Crystal record: Cs2CdTiO4 (I-4)

This crystal was built from K2CdTiO4 (I-4; itself a constructed crystal) by replacing K by Cs.

Method
r2SCAN: meta-GGA DFT (our DFT code), gave the structure
HSE06: hybrid DFT (our DFT code), relaxed for itself
PBEsol: plane-wave DFT (our DFT code), relaxed for itself

Computing times, on virtual CPUs of a shared AMD EPYC server
Method | k-points | One run
r2SCAN (our DFT code) | 6×6×6 | 58 s on 1 CPU
r2SCAN (VASP) | 6×6×6 | not given
PBEsol (our DFT code) | 6×6×6 | 35 s on 1 CPU
r2SCAN+D3(BJ) (our DFT code) | 6×6×6 | 30 s on 1 CPU
HSE06 (our DFT code) | 6×6×6 | 62 s on 4 CPUs
DD-r2SCANH (VASP) | 3×3×3 | not given
RPA@r2SCAN (VASP) | n/a | not given
One run is the wall time to compute the 8-atom cell from scratch, at fixed geometry with those k-points, plus any analysis of its bands, orbitals and charges, which differs between methods. One run of DD-r2SCANH (VASP) leaves out the run for its permittivity. The RPA's time for a cell covers about twenty starts of its program, on the primitive cell and several k-meshes, which count as one run.

Structure
The crystal is tetragonal, I-4 (No. 82), with a = 6.247 Å, c = 8.338 Å. Its sites are O 8g (0.108, 0.282, 0.371); Cs 2a (0, 0, 0), 2d (1/2, 0, 1/4); Ti 2c (0, 1/2, 1/4); Cd 2b (0, 0, 1/2). Ti has 4 O at 1.82 Å.

Properties
Band gap (eV): r2SCAN gives 3.87, HSE06 gives 4.77, PBEsol gives 3.28
Formation energy (eV/atom): r2SCAN gives −2.255, HSE06 gives −2.103, PBEsol gives −2.091
Volume per atom (Å³): r2SCAN gives 20.33, HSE06 gives 20.56, PBEsol gives 19.81
Bulk modulus (GPa): r2SCAN gives 48, HSE06 gives 46, PBEsol gives 47
Harmonic-mean electron mass (m_e): r2SCAN gives 0.599, PBEsol gives 0.563
Long-wavelength refractive index: PBEsol gives 1.92

In r2SCAN the gap is indirect; the valence edge is mainly O p. The hybrid DD-r2SCANH in the program VASP disagrees on the band gap, giving 6.24 eV.

Stability
At 0 K, PBEsol finds no imaginary vibration at the zone centre, though the machine-learned potential MACE-MPA-0 finds it unstable, with imaginary vibration in a supercell of 64 atoms (down to 39i cm⁻¹). The RPA's numerical error is about 5 meV per atom in a crystal with a clear gap and 15 in one without, or at times three times that, so it doesn't resolve smaller differences. In RPA@r2SCAN (VASP), at the r2SCAN geometry, this crystal's formation energy from the elements is −2.222 eV/atom.